Relaxed crystal structures

Ca5As3 (P63/mcm), relaxed in r2SCAN+rVV10:
{"group": "P6_3/mcm", "cell": {"a": 8.452, "c": 6.713}, "sites": [["Ca", "4d", "1/3", "2/3", 0], ["Ca", "6g", 0.2538, 0, 0.25], ["As", "6g", 0.6107, 0, 0.25]]}

Mg5Hg3 (P63/mcm), relaxed in r2SCAN+rVV10:
{"group": "P6_3/mcm", "cell": {"a": 8.223, "c": 5.774}, "sites": [["Mg", "4d", "1/3", "2/3", 0], ["Mg", "6g", 0.2591, 0, 0.25], ["Hg", "6g", 0.6146, 0, 0.25]]}

Zr5Al3 (P63/mcm), relaxed in r2SCAN+rVV10:
{"group": "P6_3/mcm", "cell": {"a": 8.296, "c": 5.558}, "sites": [["Zr", "4d", "1/3", "2/3", 0], ["Zr", "6g", 0.2395, 0, 0.25], ["Al", "6g", 0.6067, 0, 0.25]]}

Na5Hg3 (P63/mcm), relaxed in r2SCAN+rVV10:
{"group": "P6_3/mcm", "cell": {"a": 9.05, "c": 5.986}, "sites": [["Na", "4d", "1/3", "2/3", 0], ["Na", "6g", 0.2507, 0, 0.25], ["Hg", "6g", 0.5981, 0, 0.25]]}

K3Na2Hg3 (P63/mcm), relaxed in r2SCAN+rVV10:
{"group": "P6_3/mcm", "cell": {"a": 9.893, "c": 6.47}, "sites": [["Na", "4d", "1/3", "2/3", 0], ["K", "6g", 0.2574, 0, 0.25], ["Hg", "6g", 0.5871, 0, 0.25]]}

Li5Hg3 (P63/mcm), relaxed in r2SCAN+rVV10:
{"group": "P6_3/mcm", "cell": {"a": 8.016, "c": 5.305}, "sites": [["Li", "4d", "1/3", "2/3", 0], ["Li", "6g", 0.2456, 0, 0.25], ["Hg", "6g", 0.607, 0, 0.25]]}

Li5Cd3 (P63/mcm), relaxed in r2SCAN+rVV10:
{"group": "P6_3/mcm", "cell": {"a": 8.212, "c": 5.253}, "sites": [["Li", "4d", "1/3", "2/3", 0], ["Li", "6g", 0.2399, 0, 0.25], ["Cd", "6g", 0.5966, 0, 0.25]]}

Na3Li2Hg3 (P63/mcm), relaxed in r2SCAN+rVV10:
{"group": "P6_3/mcm", "cell": {"a": 8.668, "c": 5.632}, "sites": [["Li", "4d", "1/3", "2/3", 0], ["Na", "6g", 0.2431, 0, 0.25], ["Hg", "6g", 0.5859, 0, 0.25]]}

Li2Mg3Hg3 (P63/mcm), relaxed in r2SCAN+rVV10:
{"group": "P6_3/mcm", "cell": {"a": 8.109, "c": 5.48}, "sites": [["Li", "4d", "1/3", "2/3", 0], ["Mg", "6g", 0.2463, 0, 0.25], ["Hg", "6g", 0.6019, 0, 0.25]]}

K5Hg3 (P63/mcm), relaxed in r2SCAN+rVV10:
{"group": "P6_3/mcm", "cell": {"a": 10.255, "c": 7.142}, "sites": [["K", "4d", "1/3", "2/3", 0], ["K", "6g", 0.2584, 0, 0.25], ["Hg", "6g", 0.6031, 0, 0.25]]}

Na2Li3Hg3 (P63/mcm), relaxed in r2SCAN+rVV10:
{"group": "P6_3/mcm", "cell": {"a": 8.509, "c": 5.622}, "sites": [["Na", "4d", "1/3", "2/3", 0], ["Li", "6g", 0.2464, 0, 0.25], ["Hg", "6g", 0.6265, 0, 0.25]]}

Li5Hg3 (P63/mcm), relaxed in PBEsol:
{"group": "P6_3/mcm", "cell": {"a": 7.995, "c": 5.294}, "sites": [["Li", "4d", "1/3", "2/3", 0], ["Li", "6g", 0.2443, 0, 0.25], ["Hg", "6g", 0.606, 0, 0.25]]}

Ca5Pb3 (P63/mcm), relaxed in r2SCAN+rVV10:
{"group": "P6_3/mcm", "cell": {"a": 9.371, "c": 6.86}, "sites": [["Ca", "4d", "1/3", "2/3", 0], ["Ca", "6g", 0.2709, 0, 0.25], ["Pb", "6g", 0.6149, 0, 0.25]]}

Li5Hg3 (R-3m), relaxed in r2SCAN+rVV10:
{"group": "R-3m", "cell": {"a": 4.587, "c": 22.36}, "sites": [["Hg", "3a", 0, 0, 0], ["Li", "6c", 0, 0, 0.1217], ["Hg", "6c", 0, 0, 0.2457], ["Li", "6c", 0, 0, 0.3713], ["Li", "3b", 0, 0, 0.5]]}

Li5Hg3 (P4/mmm), relaxed in r2SCAN+rVV10:
{"group": "P4/mmm", "cell": {"a": 4.545, "c": 6.686}, "sites": [["Hg", "1a", 0, 0, 0], ["Hg", "1c", 0.5, 0.5, 0], ["Hg", "1b", 0, 0, 0.5], ["Li", "1d", 0.5, 0.5, 0.5], ["Li", "4i", 0, 0.5, 0.2451]]}
